Relaxed structures from a DFT study of SiHMe3 adsorbed on α-cristobalite SiO2(101) with 4.9 Si-CH3 per nm²

They can include metastable forms and reference structures, such as a clean host or a free molecule. Learned potentials proposed many of the starting structures, and made any amorphous part.

A slab (C11H42O56Si33), relaxed in r2SCAN+rVV10 with the first 40 atoms held:
142
Lattice="12.8567 0 0 -2.0524 12.6918 0 0 0 30" pbc="T T F"
H 7.08 2.814 5
H 3.353 5.987 5
H -0.375 9.16 5
H 8.755 12.333 5
H 1.73 0.184 5.474
H 10.859 3.357 5.474
H 7.132 6.53 5.474
H 3.405 9.703 5.474
O 5.86 1.102 6.332
O 2.133 4.275 6.332
O 11.262 7.448 6.332
O 7.535 10.621 6.332
Si 6.589 2.542 6.355
Si 2.862 5.715 6.355
Si -0.866 8.888 6.355
Si 8.264 12.061 6.355
Si 2.254 0.294 6.843
O 9.267 0.518 6.773
Si 11.383 3.467 6.843
O 5.539 3.691 6.773
Si 7.656 6.64 6.843
O 1.812 6.864 6.773
Si 3.929 9.813 6.843
O 10.941 10.037 6.773
O 0 2.816 6.898
O 9.129 5.989 6.898
O 5.402 9.162 6.898
O 1.675 12.335 6.898
Si 5.232 0.017 7.345
O 2.383 1.84 7.29
Si 1.505 3.19 7.345
O 11.512 5.013 7.29
Si 10.634 6.363 7.345
O 7.785 8.186 7.29
Si 6.907 9.536 7.345
O 4.058 11.358 7.29
O 7.806 2.577 7.414
O 4.078 5.75 7.414
O 0.351 8.923 7.414
O 9.48 12.096 7.414
Si 9.104 1.72 7.846
Si 5.375 4.893 7.84
Si 1.648 8.066 7.841
Si 10.777 11.239 7.839
O 10.409 2.672 7.865
O 6.68 5.846 7.865
O 2.954 9.018 7.865
O -0.774 12.191 7.865
O 5.271 0.632 8.842
O 1.551 3.806 8.842
O 10.672 6.994 8.837
O 6.963 10.142 8.842
O 8.899 1.137 9.337
O 5.163 4.286 9.317
O 1.432 7.472 9.323
O 10.56 10.637 9.317
Si 4.734 0.368 10.34
Si 1.008 3.534 10.337
O 9.386 5.278 10.32
Si 10.133 6.71 10.331
Si 6.413 9.889 10.335
O 0.247 2.111 10.35
O 5.637 8.476 10.382
O 1.931 11.633 10.372
O 5.393 11.081 10.712
Si 9.531 1.289 10.816
O 3.705 1.536 10.763
O 7.271 3.769 10.834
Si 5.809 4.451 10.786
O -0.022 4.703 10.758
O 3.537 6.938 10.829
Si 2.075 7.622 10.795
O 9.097 7.865 10.781
O -0.184 10.111 10.818
Si -1.647 10.793 10.785
O 10.993 0.605 10.869
O 5.965 6.008 11.198
O 2.232 9.173 11.233
O -1.493 12.346 11.211
O 9.678 2.839 11.261
Si 8.761 4.181 11.341
Si 5.028 7.327 11.349
O 5.947 0.406 11.414
Si 12.498 0.989 11.353
O 2.213 3.56 11.421
O 11.342 6.733 11.408
O 7.617 9.917 11.418
Si 1.302 10.502 11.351
O 4.832 3.714 11.837
O 1.101 6.874 11.841
O 10.238 10.046 11.833
Si 5.21 12.239 11.834
O 8.553 0.533 11.861
Si 3.542 2.729 11.855
Si -0.194 5.893 11.851
Si 8.939 9.075 11.859
C 12.483 1.565 13.105
C 8.69 4.848 13.057
H 7.857 5.551 13.129
C 4.956 7.846 13.118
C 1.206 11.075 13.103
H 0.365 11.762 13.215
H 11.623 2.213 13.282
H 9.601 5.377 13.338
H 4.11 8.517 13.277
H 0.524 2.126 13.366
H 5.858 8.363 13.446
H 2.106 11.594 13.432
H 4.182 10.776 13.504
C 5.002 11.494 13.504
C 3.4 2.091 13.577
C -0.37 5.252 13.567
C 8.773 8.481 13.594
H 2.614 1.345 13.686
H 11.682 4.521 13.659
H 7.969 7.758 13.721
H 12.402 0.714 13.784
H 8.526 4.051 13.782
H 4.812 6.97 13.755
H 1.035 10.226 13.77
H 5.912 10.961 13.787
H 4.346 1.632 13.871
H 0.559 4.769 13.877
H 9.704 8.007 13.912
H 7.36 1.962 14.215
H 7.776 12.661 14.239
H 3.196 2.908 14.273
H -0.57 6.069 14.264
H 8.584 9.327 14.259
H 4.8 12.247 14.265
H 10.118 2.814 15.208
C 9.855 0.088 15.324
C 7.479 2.07 15.297
H 7.143 3.073 15.57
H 8.83 12.619 15.66
H 6.805 1.359 15.783
Si 9.248 1.779 15.842
H 7.184 11.994 15.765
C 9.371 1.965 17.7
H 10.398 1.831 18.044
H 9.037 2.952 18.024
H 8.751 1.221 18.206

A slab (C11H42O56Si33), relaxed in r2SCAN+rVV10 with the first 40 atoms held:
142
Lattice="12.8567 0 0 -2.0524 12.6918 0 0 0 30" pbc="T T F"
H 7.08 2.814 5
H 3.353 5.987 5
H -0.375 9.16 5
H 8.755 12.333 5
H 1.73 0.184 5.474
H 10.859 3.357 5.474
H 7.132 6.53 5.474
H 3.405 9.703 5.474
O 5.86 1.102 6.332
O 2.133 4.275 6.332
O 11.262 7.448 6.332
O 7.535 10.621 6.332
Si 6.589 2.542 6.355
Si 2.862 5.715 6.355
Si -0.866 8.888 6.355
Si 8.264 12.061 6.355
Si 2.254 0.294 6.843
O 9.267 0.518 6.773
Si 11.383 3.467 6.843
O 5.539 3.691 6.773
Si 7.656 6.64 6.843
O 1.812 6.864 6.773
Si 3.929 9.813 6.843
O 10.941 10.037 6.773
O 0 2.816 6.898
O 9.129 5.989 6.898
O 5.402 9.162 6.898
O 1.675 12.335 6.898
Si 5.232 0.017 7.345
O 2.383 1.84 7.29
Si 1.505 3.19 7.345
O 11.512 5.013 7.29
Si 10.634 6.363 7.345
O 7.785 8.186 7.29
Si 6.907 9.536 7.345
O 4.058 11.358 7.29
O 7.806 2.577 7.414
O 4.078 5.75 7.414
O 0.351 8.923 7.414
O 9.48 12.096 7.414
Si 9.103 1.72 7.842
Si 5.376 4.893 7.841
Si 1.648 8.066 7.841
Si 10.778 11.239 7.841
O 10.409 2.671 7.865
O 6.68 5.846 7.865
O 2.954 9.018 7.865
O -0.774 12.192 7.865
O 5.275 0.632 8.842
O 1.543 3.802 8.843
O 10.679 6.995 8.835
O 6.951 10.143 8.843
O 8.887 1.129 9.326
O 5.169 4.29 9.322
O 1.436 7.467 9.321
O 10.566 10.643 9.322
Si 4.739 0.367 10.34
Si 1.011 3.535 10.342
O 9.389 5.275 10.307
Si 10.136 6.707 10.327
Si 6.412 9.886 10.341
O 0.26 2.108 10.379
O 5.643 8.468 10.384
O 1.933 11.633 10.37
O 5.392 11.068 10.745
O 10.995 0.595 10.828
Si 9.534 1.281 10.796
O 3.707 1.536 10.757
O 7.277 3.77 10.842
Si 5.813 4.448 10.793
O -0.022 4.701 10.762
O 3.541 6.933 10.833
Si 2.08 7.621 10.792
O 9.097 7.859 10.773
O -0.178 10.114 10.827
Si -1.644 10.79 10.793
O 9.693 2.833 11.232
O 5.964 6.002 11.217
O 2.239 9.172 11.224
O -1.499 12.341 11.235
Si 8.776 4.173 11.329
O 5.949 0.401 11.416
Si 12.484 0.98 11.358
O 2.227 3.577 11.411
O 11.34 6.727 11.411
Si 5.029 7.325 11.357
O 7.625 9.912 11.414
Si 1.311 10.502 11.352
O 8.56 0.539 11.849
O 4.842 3.699 11.842
O 1.101 6.878 11.838
O 10.244 10.03 11.835
Si 3.541 2.726 11.851
Si -0.19 5.895 11.851
Si 8.941 9.064 11.854
Si 5.216 12.246 11.85
C 12.39 1.545 13.113
C 8.742 4.822 13.053
C 4.955 7.86 13.123
C 1.235 11.065 13.107
H 11.552 2.235 13.23
H 7.909 5.519 13.16
H 0.413 11.773 13.23
H 9.658 5.354 13.312
H 4.083 8.498 13.282
H 0.437 2.056 13.445
H 5.838 8.42 13.433
H 2.151 11.557 13.435
H 2.544 1.352 13.636
C 3.353 2.079 13.563
C -0.352 5.256 13.57
C 8.769 8.451 13.582
H 4.287 10.775 13.588
C 5.036 11.566 13.55
H 11.712 4.515 13.667
H 7.95 7.742 13.698
H 12.214 0.693 13.774
H 8.598 4.016 13.772
H 4.856 6.988 13.773
H 1.046 10.216 13.768
H 4.273 1.588 13.886
H 0.587 4.785 13.873
H 9.691 7.955 13.892
H 5.988 11.143 13.88
H 5.975 3.735 14.234
H 8.429 1.679 14.326
H 3.147 2.891 14.263
H -0.557 6.071 14.267
H 8.596 9.288 14.263
H 4.746 12.342 14.262
C 6.097 3.843 15.314
C 8.452 1.824 15.409
H 6.756 4.696 15.495
H 9.196 2.594 15.63
H 5.117 4.086 15.734
H 5.829 1.17 15.84
H 8.805 0.891 15.855
Si 6.778 2.292 16.107
C 6.905 2.525 17.958
H 7.588 3.344 18.2
H 7.279 1.625 18.449
H 5.933 2.764 18.395

A slab (C11H42O56Si33), relaxed in r2SCAN+rVV10 with the first 40 atoms held:
142
Lattice="12.8567 0 0 -2.0524 12.6918 0 0 0 30" pbc="T T F"
H 7.08 2.814 5
H 3.353 5.987 5
H -0.375 9.16 5
H 8.755 12.333 5
H 1.73 0.184 5.474
H 10.859 3.357 5.474
H 7.132 6.53 5.474
H 3.405 9.703 5.474
O 5.86 1.102 6.332
O 2.133 4.275 6.332
O 11.262 7.448 6.332
O 7.535 10.621 6.332
Si 6.589 2.542 6.355
Si 2.862 5.715 6.355
Si -0.866 8.888 6.355
Si 8.264 12.061 6.355
Si 2.254 0.294 6.843
O 9.267 0.518 6.773
Si 11.383 3.467 6.843
O 5.539 3.691 6.773
Si 7.656 6.64 6.843
O 1.812 6.864 6.773
Si 3.929 9.813 6.843
O 10.941 10.037 6.773
O 0 2.816 6.898
O 9.129 5.989 6.898
O 5.402 9.162 6.898
O 1.675 12.335 6.898
Si 5.232 0.017 7.345
O 2.383 1.84 7.29
Si 1.505 3.19 7.345
O 11.512 5.013 7.29
Si 10.634 6.363 7.345
O 7.785 8.186 7.29
Si 6.907 9.536 7.345
O 4.058 11.358 7.29
O 7.806 2.577 7.414
O 4.078 5.75 7.414
O 0.351 8.923 7.414
O 9.48 12.096 7.414
Si 9.103 1.719 7.841
Si 5.375 4.893 7.841
Si 1.649 8.066 7.841
Si 10.777 11.239 7.842
O 10.408 2.673 7.865
O 6.681 5.845 7.865
O 2.953 9.019 7.865
O -0.774 12.191 7.865
O 5.272 0.628 8.843
O 1.55 3.821 8.836
O 10.68 6.969 8.844
O 6.949 10.151 8.842
O 8.896 1.117 9.322
O 5.163 4.295 9.322
O 1.438 7.469 9.322
O 10.563 10.649 9.326
Si 4.736 0.367 10.342
O 0.251 2.111 10.313
Si 1.004 3.539 10.327
Si 10.136 6.718 10.341
Si 6.41 9.891 10.34
O 9.361 5.303 10.387
O 5.651 8.468 10.372
O 1.924 11.636 10.381
O 9.12 7.906 10.736
O 11.001 0.598 10.846
Si 9.539 1.28 10.792
O 3.707 1.54 10.756
O 7.264 3.763 10.838
Si 5.805 4.453 10.793
O -0.031 4.698 10.767
O 3.545 6.943 10.834
Si 2.082 7.623 10.794
O -0.19 10.116 10.834
Si -1.65 10.805 10.798
O 5.383 11.064 10.754
O 9.692 2.835 11.21
O 5.967 6.006 11.22
O 2.229 9.175 11.229
O -1.49 12.358 11.229
Si 12.499 1.003 11.331
O 5.948 0.405 11.415
O 2.206 3.558 11.414
Si 8.754 4.156 11.359
O 11.346 6.743 11.417
Si 5.036 7.333 11.354
O 7.619 9.923 11.418
Si 1.3 10.503 11.359
O 8.564 0.538 11.844
Si 3.535 2.728 11.85
O 4.822 3.716 11.84
O 1.108 6.87 11.837
Si 8.94 9.078 11.847
Si -0.191 5.898 11.853
O 10.229 10.067 11.85
Si 5.214 12.251 11.852
C 12.464 1.646 13.059
C 8.684 4.683 13.126
C 4.964 7.894 13.11
C 1.213 11.062 13.116
H 11.627 2.339 13.168
H 4.141 8.6 13.236
H 0.372 11.749 13.24
H 0.52 2.182 13.32
H 7.811 5.318 13.292
H 9.567 5.243 13.436
H 5.88 8.387 13.437
H 2.116 11.578 13.444
C 8.762 8.386 13.543
C 3.375 2.082 13.566
C -0.359 5.278 13.579
H 8.014 7.593 13.573
H 4.225 10.874 13.642
C 5.034 11.601 13.563
H 2.581 1.341 13.66
H 11.682 4.565 13.692
H 12.323 0.836 13.774
H 8.59 3.808 13.774
H 4.779 7.043 13.771
H 1.045 10.209 13.777
H 4.313 1.609 13.867
H 0.566 4.785 13.886
H 9.714 7.963 13.87
H 5.957 11.108 13.879
H 9.701 0.559 14.281
H 3.17 2.894 14.267
H -0.537 6.112 14.263
H 8.47 9.155 14.26
H 10.097 11.186 14.292
H 4.835 12.413 14.266
C 9.843 0.65 15.36
C 10.139 11.312 15.377
H 10.509 1.497 15.542
H 10.89 12.076 15.599
H 8.874 0.89 15.803
H 10.497 10.37 15.801
H 7.52 10.662 15.847
Si 8.481 11.775 16.114
C 8.648 11.974 17.966
H 11.395 0.091 18.208
H 9.026 11.062 18.433
H 7.688 12.212 18.43

A slab (C11H42O56Si33), relaxed in r2SCAN+rVV10 with the first 40 atoms held:
142
Lattice="12.8567 0 0 -2.0524 12.6918 0 0 0 30" pbc="T T F"
H 7.08 2.814 5
H 3.353 5.987 5
H -0.375 9.16 5
H 8.755 12.333 5
H 1.73 0.184 5.474
H 10.859 3.357 5.474
H 7.132 6.53 5.474
H 3.405 9.703 5.474
O 5.86 1.102 6.332
O 2.133 4.275 6.332
O 11.262 7.448 6.332
O 7.535 10.621 6.332
Si 6.589 2.542 6.355
Si 2.862 5.715 6.355
Si -0.866 8.888 6.355
Si 8.264 12.061 6.355
Si 2.254 0.294 6.843
O 9.267 0.518 6.773
Si 11.383 3.467 6.843
O 5.539 3.691 6.773
Si 7.656 6.64 6.843
O 1.812 6.864 6.773
Si 3.929 9.813 6.843
O 10.941 10.037 6.773
O 0 2.816 6.898
O 9.129 5.989 6.898
O 5.402 9.162 6.898
O 1.675 12.335 6.898
Si 5.232 0.017 7.345
O 2.383 1.84 7.29
Si 1.505 3.19 7.345
O 11.512 5.013 7.29
Si 10.634 6.363 7.345
O 7.785 8.186 7.29
Si 6.907 9.536 7.345
O 4.058 11.358 7.29
O 7.806 2.577 7.414
O 4.078 5.75 7.414
O 0.351 8.923 7.414
O 9.48 12.096 7.414
Si 9.103 1.72 7.841
Si 5.375 4.893 7.84
Si 1.648 8.066 7.846
Si 10.777 11.238 7.839
O 10.408 2.672 7.865
O 6.68 5.845 7.865
O 2.954 9.018 7.865
O -0.775 12.191 7.865
O 5.269 0.644 8.839
O 1.564 3.797 8.841
O 10.675 6.979 8.841
O 6.952 10.151 8.843
O 8.888 1.125 9.322
O 5.16 4.29 9.317
O 1.442 7.486 9.339
O 10.558 10.631 9.314
Si 4.742 0.356 10.337
Si 1.02 3.538 10.335
Si 10.145 6.711 10.341
Si 6.421 9.876 10.342
O 1.956 11.61 10.335
O 0.25 2.122 10.377
O 9.396 5.282 10.371
O 5.669 8.448 10.357
O -0.005 4.723 10.717
O 11.003 0.59 10.815
Si 9.541 1.273 10.79
O 3.698 1.502 10.792
O 7.281 3.761 10.81
Si 5.815 4.437 10.784
O 3.546 6.95 10.85
Si 2.08 7.626 10.817
O 9.114 7.875 10.77
O -0.177 10.11 10.803
Si -1.641 10.791 10.778
O 5.387 11.037 10.773
O 9.697 2.824 11.229
O 5.964 5.988 11.22
O -1.482 12.346 11.194
Si 12.492 0.975 11.343
Si 8.765 4.152 11.348
Si 5.048 7.325 11.349
O 2.222 9.172 11.28
Si 1.304 10.515 11.339
O 5.958 0.389 11.406
O 2.227 3.566 11.414
O 11.362 6.748 11.409
O 7.631 9.906 11.419
O 8.573 0.522 11.838
O 4.849 3.682 11.831
Si -0.186 5.884 11.837
O 10.25 10.051 11.837
Si 3.543 2.719 11.862
O 1.113 6.861 11.863
Si 8.956 9.072 11.858
Si 5.223 12.24 11.854
C 12.413 1.495 13.112
C 8.665 4.722 13.1
C 5.001 7.907 13.097
C 1.178 11.181 13.053
H 0.446 11.991 13.052
H 7.819 5.404 13.212
H 4.231 8.674 13.196
H 11.558 2.154 13.27
H 0.451 2.026 13.438
H 9.562 5.247 13.429
H 5.945 8.343 13.425
H 2.12 11.582 13.429
H 11.639 4.422 13.506
C -0.4 5.144 13.507
C 3.377 2.137 13.601
C 8.813 8.439 13.582
C 5.052 11.62 13.579
H 2.549 1.444 13.743
H 8.041 7.677 13.688
H 0.828 10.416 13.747
H 4.23 10.915 13.691
H 12.283 0.619 13.751
H 8.5 3.873 13.767
H 0.511 4.616 13.797
H 4.746 7.087 13.772
H 4.295 1.631 13.91
H 9.766 7.997 13.883
H 5.971 11.114 13.882
H 3.226 2.991 14.265
H -0.608 5.899 14.265
H 8.591 9.253 14.275
H 4.884 12.45 14.269
H -0.129 8.313 14.401
H 2.266 6.377 14.547
H 2.83 9.442 14.774
C -0.175 8.353 15.493
C 2.191 6.371 15.638
H -0.927 7.633 15.825
H -0.531 9.347 15.776
H 1.562 5.527 15.926
C 2.696 9.373 15.855
H 3.19 6.198 16.046
H 2.339 10.343 16.207
Si 1.499 7.995 16.257
H 3.678 9.192 16.298
H 1.332 7.917 17.738
